Relaxed point defects in Cd5TeSe4 (I-4)

Each is one defect in a periodic cell, named by the atoms that it adds and removes. Nearby atoms may have rearranged, and its site needn't be the most stable one. Unless it was free, the lattice is the bulk crystal's, which may come from another functional.

One Cd vacancy (Cd29Se24Te6), relaxed in r2SCAN+rVV10:
59
Lattice="4.8865 4.8865 9.2771 0 0 18.5542 4.8865 -14.6596 -9.2771" pbc="T T T"
Te 4.808 -14.076 -8.618
Se 6.993 -10.751 -2.964
Cd 5.87 -12.659 -1.465
Cd 3.721 -6.911 -1.525
Se 5.669 -7.919 -0.066
Cd 6.939 -6.065 1.315
Cd 2.869 -3.901 1.474
Cd 4.819 -9.819 1.57
Se 8.968 -7.428 2.431
Te 4.979 -4.945 3.027
Se 6.653 -10.88 3.15
Se 0.988 -2.928 3.072
Cd 7.755 -8.837 4.381
Cd 2.128 -0.948 4.486
Cd 5.9 -2.845 4.644
Cd 3.854 -6.888 4.728
Cd 5.784 -12.735 4.839
Se 5.916 -7.871 6.063
Se 7.833 -3.979 6.11
Te 0.01 0.005 6.116
Se 3.948 -1.925 6.17
Cd 6.914 -5.983 7.617
Cd 2.847 -3.848 7.635
Cd 5.054 -9.772 7.722
Cd 4.856 0 7.75
Se 3.013 -8.856 9.257
Se 8.769 -6.85 9.274
Te 4.885 -4.923 9.25
Se 0.99 -2.894 9.256
Se 6.752 -0.988 9.304
Se 3.002 1.095 9.293
Se 6.691 -10.903 9.382
Cd 7.716 -8.889 10.622
Cd 2.049 -0.943 10.715
Cd 3.809 -6.939 10.9
Cd 5.861 -2.901 10.933
Cd 3.826 2.998 10.977
Se 5.885 -7.831 12.317
Te 9.748 -9.791 12.355
Se 7.817 -3.908 12.4
Se 3.896 -1.884 12.382
Cd 2.837 -3.834 13.835
Cd 6.917 -5.91 13.856
Cd 4.891 0.063 13.897
Cd 5.249 -9.379 14.276
Te 4.858 -4.87 15.48
Se 6.785 -0.97 15.466
Se 2.988 1.054 15.506
Se 8.735 -6.818 15.56
Cd 2.417 -1.152 16.703
Cd 5.947 -2.87 17.148
Cd 7.801 -8.745 17.158
Cd 3.806 3.022 17.201
Se 3.955 -1.893 18.64
Cd 4.826 0.175 20.18
Se 2.801 1.045 21.53
Se 6.794 -0.922 21.626
Cd 3.848 2.75 23.152
Se 5.83 1.965 24.781
